Relaxed surfaces of Ag (Cmmm)

Miller indices refer to the conventional cell with roughly a = 22.9 Å, b = 16.1 Å, c = 2.9 Å. A slab's termination, or an adsorbate's site, needn't be the most stable one. Unless it was free, the lattice is the bulk crystal's, which may come from another functional.

A (110) slab (Ag28), relaxed in r2SCAN+rVV10 with the first 12 atoms held:
28
Lattice="2.8773 0 0 0 14.1516 0 0 0 27.5926" pbc="T T F"
Ag 0 13.102 11.553
Ag 1.439 3.69 12.052
Ag 1.439 10.825 12.547
Ag 0 8.401 12.578
Ag 0 1.405 13.052
Ag 1.439 6.121 13.546
Ag 1.439 13.28 14.047
Ag 0 3.845 14.541
Ag 1.439 8.576 15.046
Ag 0 11.001 15.014
Ag 1.439 1.56 15.54
Ag 0 6.3 16.04
Ag 1.439 3.139 7.231
Ag 0 0.937 8.134
Ag 1.439 12.864 9.086
Ag 0 3.565 9.578
Ag 1.439 8.224 10.141
Ag 0 10.625 10.069
Ag 1.439 1.233 10.582
Ag 0 5.957 11.008
Ag 0 13.444 16.584
Ag 1.439 4.016 17.01
Ag 0 8.776 17.524
Ag 1.439 11.177 17.452
Ag 0 1.685 18.014
Ag 1.439 6.538 18.506
Ag 0 4.312 19.459
Ag 1.439 2.11 20.361

A (110) slab (Ag28), relaxed in r2SCAN+rVV10 with the first 12 atoms held:
28
Lattice="2.8773 0 0 0 14.1516 0 0 0 26.3824" pbc="T T F"
Ag 0 13.102 10.948
Ag 1.439 3.69 11.447
Ag 1.439 10.825 11.942
Ag 0 8.401 11.973
Ag 0 1.405 12.446
Ag 1.439 6.121 12.941
Ag 1.439 13.28 13.441
Ag 0 3.845 13.936
Ag 1.439 8.576 14.44
Ag 0 11.001 14.409
Ag 1.439 1.56 14.935
Ag 0 6.3 15.435
Ag 1.439 10.126 7.282
Ag 0 1 7.582
Ag 1.439 12.832 8.395
Ag 0 3.491 8.97
Ag 1.439 8.178 9.449
Ag 0 10.622 9.563
Ag 1.439 1.214 9.969
Ag 0 5.935 10.386
Ag 0 13.466 15.997
Ag 1.439 4.035 16.414
Ag 0 8.779 16.82
Ag 1.439 11.224 16.933
Ag 0 1.759 17.412
Ag 1.439 6.569 17.988
Ag 0 4.25 18.801
Ag 1.439 9.275 19.1
